Relaxed structures: P4/mmm TiAl(101) on P31c Si3N4(10-10)

6 cells of TiAl(101) on 2 of Si3N4(10-10), with [010] along [0001]; the film is strained by +4.6% and +0.0% in the plane and −0.5% along its normal. The learned potential PET-MAD placed the film on the substrate, for up to three pairs of terminations. DFT then relaxed up to 6 Å on each side of the interface, with the rest of the substrate held and the rest of the film rigid, and the same atoms of each slab alone.

The interface (30 Al, 96 N, 72 Si and 30 Ti atoms), relaxed in r2SCAN+rVV10:
228
Lattice="5.6136 0 0 0 15.4883 0 0 0 44.8" pbc="T T F"
N 0.843 6.242 6.982
N 0.843 13.987 6.982
N 1.518 1.291 7.166
N 1.518 9.035 7.166
N 2.784 3.973 7.564
N 2.784 11.717 7.564
Si 0.678 0.008 7.673
Si 0.678 7.752 7.673
Si 1.839 5.329 7.865
Si 1.839 13.073 7.865
Si 1.753 2.566 8.175
Si 1.753 10.31 8.175
Si 4.159 3.574 8.833
Si 4.159 11.318 8.833
N 0.137 2.799 9.07
N 0.137 10.543 9.07
N 5.445 0 9.216
N 5.445 7.744 9.216
N 3.015 2.407 9.372
N 3.015 10.151 9.372
N 1.544 5.553 9.539
N 1.544 13.297 9.539
N 4.273 5.07 9.737
N 4.273 12.814 9.737
Si 5.596 6.179 9.993
Si 5.596 13.924 9.993
Si 5.58 1.431 10.261
Si 5.58 9.175 10.261
Si 2.796 5.232 10.656
Si 2.796 12.976 10.656
Si 2.785 2.238 11.022
Si 2.785 9.982 11.022
N 1.443 1.181 11.235
N 1.443 8.926 11.235
N 4.348 1.651 11.522
N 4.348 9.395 11.522
N 2.494 3.848 11.626
N 2.494 11.592 11.626
N 0.181 6.541 11.68
N 0.181 14.285 11.68
N 2.994 6.516 11.775
N 2.994 14.26 11.775
Si 1.587 7.454 12.137
Si 1.587 15.198 12.137
Si 4.447 6.429 12.722
Si 4.447 14.173 12.722
Si 4.447 1.629 13.266
Si 2.806 4.094 13.294
Si 4.447 9.373 13.266
Si 2.806 11.838 13.294
N 4.337 4.9 13.539
N 4.337 12.644 13.539
N 1.644 0 13.844
N 4.45 0 13.844
N 3.025 2.452 13.823
N 1.644 7.744 13.844
N 4.45 7.744 13.844
N 3.025 10.196 13.823
N 0.218 2.452 13.865
N 0.218 10.196 13.865
N 1.53 4.9 14.149
N 1.53 12.644 14.149
Si 1.64 1.629 14.422
Si 5.612 4.094 14.393
Si 1.64 9.373 14.422
Si 5.612 11.838 14.393
Si 1.64 6.429 14.965
Si 1.64 14.173 14.965
Si 4.447 7.431 15.543
Si 4.447 15.175 15.543
N 0.218 6.5 15.957
N 3.025 6.536 15.978
N 0.218 14.244 15.957
N 3.025 14.281 15.978
N 5.298 3.872 16.079
N 5.298 11.616 16.079
N 1.53 1.687 16.155
N 1.53 9.431 16.155
N 4.337 1.158 16.46
N 4.337 8.902 16.46
Si 5.612 2.301 16.73
Si 5.612 10.045 16.73
Si 5.612 5.221 17.114
Si 5.612 12.966 17.114
Si 2.806 1.349 17.28
Si 2.806 9.093 17.28
Si 2.806 6.173 17.664
Si 2.806 13.917 17.664
N 1.53 5.03 17.934
N 1.53 12.774 17.934
N 4.337 5.559 18.239
N 4.337 13.303 18.239
N 2.491 0 18.315
N 2.491 7.744 18.315
N 3.025 2.628 18.438
N 0.218 2.664 18.416
N 0.218 10.409 18.416
N 3.025 10.372 18.438
Si 1.64 3.558 18.851
Si 1.64 11.303 18.851
Si 4.447 2.557 19.429
Si 4.447 10.301 19.429
Si 2.806 0.222 20.001
Si 4.447 5.501 19.972
Si 2.806 7.966 20.001
Si 4.447 13.245 19.972
N 4.337 1.028 20.245
N 4.337 8.772 20.245
N 3.025 6.324 20.529
N 3.025 14.068 20.529
N 1.644 3.872 20.55
N 4.45 3.872 20.55
N 0.218 6.324 20.571
N 1.644 11.616 20.55
N 4.45 11.616 20.55
N 0.218 14.068 20.571
N 1.53 1.028 20.855
N 1.53 8.772 20.855
Si 5.612 0.222 21.1
Si 1.64 5.501 21.128
Si 5.612 7.966 21.1
Si 1.64 13.245 21.128
Si 1.65 2.56 21.669
Si 1.653 10.303 21.665
Si 4.447 3.571 22.262
Si 4.457 11.307 22.25
N 0.229 2.639 22.65
N 3.024 2.663 22.7
N 0.238 10.388 22.651
N 3.037 10.407 22.677
N 5.318 0.001 22.792
N 5.315 7.758 22.792
N 1.517 5.545 22.867
N 1.509 13.296 22.853
N 4.331 5.045 23.186
N 4.324 12.783 23.159
Si 0.004 6.193 23.463
Si 5.606 13.915 23.451
Si 0.031 1.361 23.797
Si 0.05 9.112 23.81
Si 2.788 5.243 24.004
Si 2.792 13.008 23.966
Si 2.814 2.29 24.392
Si 2.822 10.061 24.363
N 1.512 1.175 24.706
N 1.557 8.927 24.664
N 4.387 1.731 24.911
N 4.402 9.534 24.916
N 2.48 11.645 25.001
N 2.983 14.356 25.032
N 2.527 3.869 25.054
N 2.969 6.526 25.143
N 0.199 6.574 25.152
N 0.167 14.23 25.159
Si 1.609 7.489 25.735
Si 1.584 15.166 25.691
Si 4.397 6.472 26.107
Si 4.328 14.268 26.097
Si 4.785 1.745 26.595
Si 4.586 9.448 26.633
Si 2.867 4.096 26.726
Si 2.61 11.805 26.703
N 4.293 5.053 27.09
N 4.604 0.07 27.227
N 4.245 7.796 27.19
N 3.881 12.961 27.167
N 3.398 2.506 27.338
N 3.17 10.257 27.272
Al 0.834 0.503 28.408
Ti 2.671 8.435 28.482
Ti 5.056 3.344 28.576
Al 1.024 10.972 28.646
Ti 2.258 13.499 28.648
Al 1.199 5.679 28.688
Ti 5.576 8.305 28.668
Ti 5.028 13.533 28.719
Al 3.61 0.629 28.763
Ti 2.192 3.059 28.847
Al 3.904 5.852 28.775
Al 3.954 10.888 28.89
Ti 5.183 1.559 30.871
Al 3.776 4.133 30.922
Ti 2.461 6.733 30.887
Ti 5.286 6.679 30.914
Al 1.157 9.316 30.89
Al 3.931 9.253 30.916
Ti 2.48 11.902 30.949
Ti 5.307 11.892 30.946
Al 0.964 14.471 30.905
Al 3.781 14.464 30.935
Ti 2.357 1.511 30.973
Al 0.945 4.136 30.962
Al 1.032 2.537 33.224
Al 3.839 2.537 33.224
Ti 2.435 5.118 33.224
Ti 5.242 5.118 33.224
Al 1.032 7.699 33.224
Al 3.839 7.699 33.224
Ti 2.435 10.281 33.224
Ti 5.242 10.281 33.224
Al 1.032 12.862 33.224
Al 3.839 12.862 33.224
Ti 2.435 15.444 33.224
Ti 5.242 15.444 33.224
Al 1.033 0.907 35.521
Al 3.84 0.907 35.521
Ti 2.434 3.485 35.496
Ti 5.241 3.485 35.496
Al 1.033 6.069 35.521
Al 3.84 6.069 35.521
Ti 2.434 8.647 35.496
Ti 5.241 8.647 35.496
Al 1.033 11.232 35.521
Al 3.84 11.232 35.521
Ti 2.434 13.81 35.496
Ti 5.241 13.81 35.496
Ti 2.433 1.861 37.744
Ti 5.239 1.861 37.744
Ti 2.433 7.024 37.744
Ti 5.239 7.024 37.744
Ti 2.433 12.186 37.744
Ti 5.239 12.186 37.744
Al 1.03 4.467 37.856
Al 3.837 4.467 37.856
Al 1.03 9.63 37.856
Al 3.837 9.63 37.856
Al 1.03 14.792 37.856
Al 3.837 14.792 37.856

The strained slab of P4/mmm TiAl(101) alone (30 Al and 30 Ti atoms), relaxed in r2SCAN+rVV10:
60
Lattice="5.6136 0 0 0 15.4883 0 0 0 22.4" pbc="T T F"
Al 1.085 0.67 6.576
Al 3.891 0.67 6.577
Al 1.085 5.833 6.576
Al 3.891 5.833 6.577
Al 1.085 10.996 6.577
Al 3.891 10.996 6.576
Ti 2.487 3.273 6.686
Ti 5.296 3.273 6.686
Ti 2.488 8.436 6.686
Ti 5.295 8.436 6.686
Ti 2.488 13.599 6.686
Ti 5.294 13.599 6.686
Ti 2.488 1.668 8.915
Ti 5.295 1.668 8.915
Al 1.085 4.257 8.899
Al 3.891 4.257 8.899
Ti 2.488 6.831 8.915
Ti 5.295 6.831 8.915
Al 1.085 9.42 8.899
Al 3.892 9.42 8.899
Ti 2.488 11.994 8.915
Ti 5.295 11.994 8.915
Al 1.085 14.583 8.899
Al 3.892 14.583 8.899
Ti 2.488 0.07 11.196
Ti 5.295 0.07 11.196
Al 1.085 2.651 11.196
Al 3.892 2.651 11.196
Ti 2.488 5.232 11.196
Ti 5.295 5.232 11.196
Al 1.085 7.814 11.196
Al 3.892 7.814 11.196
Ti 2.488 10.395 11.196
Ti 5.295 10.395 11.196
Al 1.085 12.977 11.196
Al 3.892 12.977 11.196
Al 1.085 1.021 13.494
Al 3.892 1.021 13.494
Ti 2.487 3.599 13.469
Ti 5.294 3.599 13.469
Al 1.085 6.184 13.494
Al 3.892 6.184 13.494
Ti 2.487 8.761 13.469
Ti 5.294 8.761 13.469
Al 1.085 11.346 13.494
Al 3.892 11.346 13.494
Ti 2.487 13.924 13.469
Ti 5.294 13.924 13.469
Ti 2.485 1.975 15.717
Ti 5.292 1.975 15.717
Ti 2.485 7.138 15.717
Ti 5.292 7.138 15.717
Ti 2.485 12.301 15.717
Ti 5.292 12.301 15.717
Al 1.083 4.581 15.828
Al 3.889 4.581 15.828
Al 1.083 9.744 15.828
Al 3.889 9.744 15.828
Al 1.083 14.907 15.828
Al 3.889 14.907 15.828

The interface (30 Al, 96 N, 72 Si and 30 Ti atoms), relaxed in r2SCAN+rVV10:
228
Lattice="5.6136 0 0 0 15.4883 0 0 0 43.2" pbc="T T F"
Si 5.57 0.753 6.617
Si 5.57 8.497 6.617
N 1.598 1.053 6.759
N 1.598 8.797 6.759
N 2.188 3.832 6.894
N 2.188 11.576 6.894
N 4.275 1.631 7.089
N 0.08 6.882 7.108
N 4.275 9.376 7.089
N 0.08 14.626 7.108
Si 2.639 2.337 7.241
Si 2.639 10.081 7.241
N 2.951 6.314 7.465
N 2.951 14.058 7.465
Si 1.681 7.311 7.719
Si 1.681 15.055 7.719
Si 2.659 4.718 8.209
Si 4.455 6.425 8.228
Si 2.659 12.462 8.209
Si 4.455 14.169 8.228
Si 4.406 1.581 8.907
N 4.346 4.861 8.904
Si 4.406 9.325 8.907
N 4.346 12.605 8.904
N 2.893 2.305 9.058
N 2.893 10.049 9.058
N 0.167 2.429 9.396
N 1.585 7.73 9.389
N 4.462 7.704 9.402
N 0.167 10.174 9.396
N 4.462 15.448 9.402
N 1.585 15.474 9.389
N 1.467 4.974 9.522
N 1.467 12.718 9.522
Si 5.582 4.106 9.834
Si 5.582 11.85 9.834
Si 1.6 1.611 9.92
Si 1.6 9.356 9.92
Si 1.617 6.413 10.472
Si 1.617 14.157 10.472
Si 4.442 7.4 11.075
Si 4.442 15.145 11.075
N 0.223 6.506 11.494
N 3.018 6.502 11.471
N 0.223 14.25 11.494
N 3.018 14.246 11.471
N 1.53 1.687 11.641
N 5.298 3.872 11.566
N 1.53 9.431 11.641
N 5.298 11.616 11.566
N 4.337 1.158 11.946
N 4.337 8.902 11.946
Si 5.612 2.301 12.217
Si 5.612 10.045 12.217
Si 5.612 5.221 12.601
Si 5.612 12.966 12.601
Si 2.806 1.349 12.766
Si 2.806 9.093 12.766
Si 2.806 6.173 13.15
Si 2.806 13.917 13.15
N 1.53 5.03 13.421
N 1.53 12.774 13.421
N 4.337 5.559 13.726
N 4.337 13.303 13.726
N 2.491 0 13.801
N 2.491 7.744 13.801
N 3.025 2.628 13.924
N 0.218 2.664 13.903
N 0.218 10.409 13.903
N 3.025 10.372 13.924
Si 1.64 3.558 14.337
Si 1.64 11.303 14.337
Si 4.447 2.557 14.915
Si 4.447 10.301 14.915
Si 2.806 0.222 15.487
Si 4.447 5.501 15.459
Si 2.806 7.966 15.487
Si 4.447 13.245 15.459
N 4.337 1.028 15.732
N 4.337 8.772 15.732
N 1.644 3.872 16.037
N 4.45 3.872 16.037
N 3.025 6.324 16.016
N 1.644 11.616 16.037
N 4.45 11.616 16.037
N 3.025 14.068 16.016
N 0.218 6.324 16.058
N 0.218 14.068 16.058
N 1.53 1.028 16.342
N 1.53 8.772 16.342
Si 5.612 0.222 16.586
Si 1.64 5.501 16.615
Si 5.612 7.966 16.586
Si 1.64 13.245 16.615
Si 1.64 2.557 17.158
Si 1.64 10.301 17.158
Si 4.447 3.558 17.736
Si 4.447 11.303 17.736
N 0.218 2.628 18.15
N 0.218 10.372 18.15
N 3.025 2.664 18.171
N 3.025 10.409 18.171
N 5.298 0 18.272
N 1.53 5.559 18.348
N 5.298 7.744 18.272
N 1.53 13.303 18.348
N 4.337 5.03 18.653
N 4.337 12.774 18.653
Si 5.612 6.173 18.923
Si 5.612 13.917 18.923
Si 5.612 1.349 19.307
Si 5.612 9.093 19.307
Si 2.806 5.221 19.473
Si 2.806 12.966 19.473
Si 2.806 2.301 19.857
Si 2.806 10.045 19.857
N 1.53 1.158 20.127
N 1.53 8.902 20.127
N 4.332 1.681 20.411
N 4.335 9.43 20.422
N 2.497 3.89 20.528
N 2.511 11.632 20.534
N 0.221 6.508 20.61
N 3.037 6.497 20.626
N 0.233 14.246 20.604
N 3.039 14.238 20.624
Si 1.643 7.409 21.033
Si 1.646 15.151 21.04
Si 4.451 6.445 21.631
Si 4.46 14.164 21.608
Si 4.429 1.668 22.137
Si 2.777 4.148 22.232
Si 4.449 9.42 22.152
Si 2.807 11.89 22.237
N 4.296 4.977 22.562
N 4.336 12.708 22.56
N 4.463 0.01 22.678
N 3.001 2.476 22.657
N 0.161 2.559 22.712
N 1.642 7.728 22.712
N 4.481 7.779 22.719
N 3.019 10.225 22.694
N 0.201 10.291 22.724
N 1.626 15.482 22.728
Si 1.577 1.669 23.134
N 1.526 4.919 23.207
Si 1.605 9.387 23.168
N 1.562 12.7 23.168
Si 0.017 11.895 23.448
Si 5.561 4.154 23.462
Si 1.615 6.491 23.985
Si 1.602 14.236 24.001
Si 4.523 15.126 24.348
Si 4.531 7.415 24.408
N 1.517 1.744 24.83
N 1.503 9.375 24.874
N 0.258 6.621 25.008
N 2.965 6.906 25.01
N 5.181 3.847 25.147
N 5.393 11.624 25.122
N 0.253 14.376 25.057
N 2.952 14.635 25.06
N 4.375 1.137 25.155
N 4.364 8.942 25.251
Si 0.029 2.24 25.538
Si 0.058 10.01 25.543
Si 2.734 0.921 25.669
Si 2.739 8.58 25.711
Al 0.275 6.649 27.018
Al 0.092 11.985 27.011
Ti 4.567 4.051 27.078
Ti 4.594 14.637 27.05
Ti 1.72 14.501 27.225
Al 3.032 6.467 27.304
Al 2.937 11.692 27.419
Ti 1.665 3.99 27.499
Ti 4.333 9.24 27.556
Ti 1.491 9.38 27.713
Al 0.283 1.543 27.823
Al 3.048 1.618 27.874
Ti 4.376 12.758 29.508
Al 0.203 5.039 29.627
Ti 1.546 12.71 29.578
Al 3.019 5.014 29.697
Ti 1.603 7.532 29.657
Ti 4.415 7.554 29.652
Al 0.196 15.279 29.709
Al 3.001 15.277 29.707
Ti 4.43 2.529 29.848
Al 0.119 10.217 29.814
Al 2.974 10.201 29.803
Ti 1.604 2.481 29.89
Ti 1.584 0.835 32.016
Ti 4.391 0.835 32.016
Al 0.181 3.417 32.016
Al 2.988 3.417 32.016
Ti 1.584 5.998 32.016
Ti 4.391 5.998 32.016
Al 0.181 8.58 32.016
Al 2.988 8.58 32.016
Ti 1.584 11.161 32.016
Ti 4.391 11.161 32.016
Al 0.181 13.742 32.016
Al 2.988 13.742 32.016
Al 0.182 1.787 34.313
Al 2.989 1.787 34.313
Ti 1.583 4.365 34.289
Ti 4.39 4.365 34.289
Al 0.182 6.949 34.313
Al 2.989 6.949 34.313
Ti 1.583 9.527 34.289
Ti 4.39 9.527 34.289
Al 0.182 12.112 34.313
Al 2.989 12.112 34.313
Ti 1.583 14.69 34.289
Ti 4.39 14.69 34.289
Ti 1.582 2.741 36.537
Ti 4.388 2.741 36.537
Ti 1.582 7.904 36.537
Ti 4.388 7.904 36.537
Ti 1.582 13.066 36.537
Ti 4.388 13.066 36.537
Al 0.179 0.184 36.648
Al 2.986 0.184 36.648
Al 0.179 5.347 36.648
Al 2.986 5.347 36.648
Al 0.179 10.51 36.648
Al 2.986 10.51 36.648
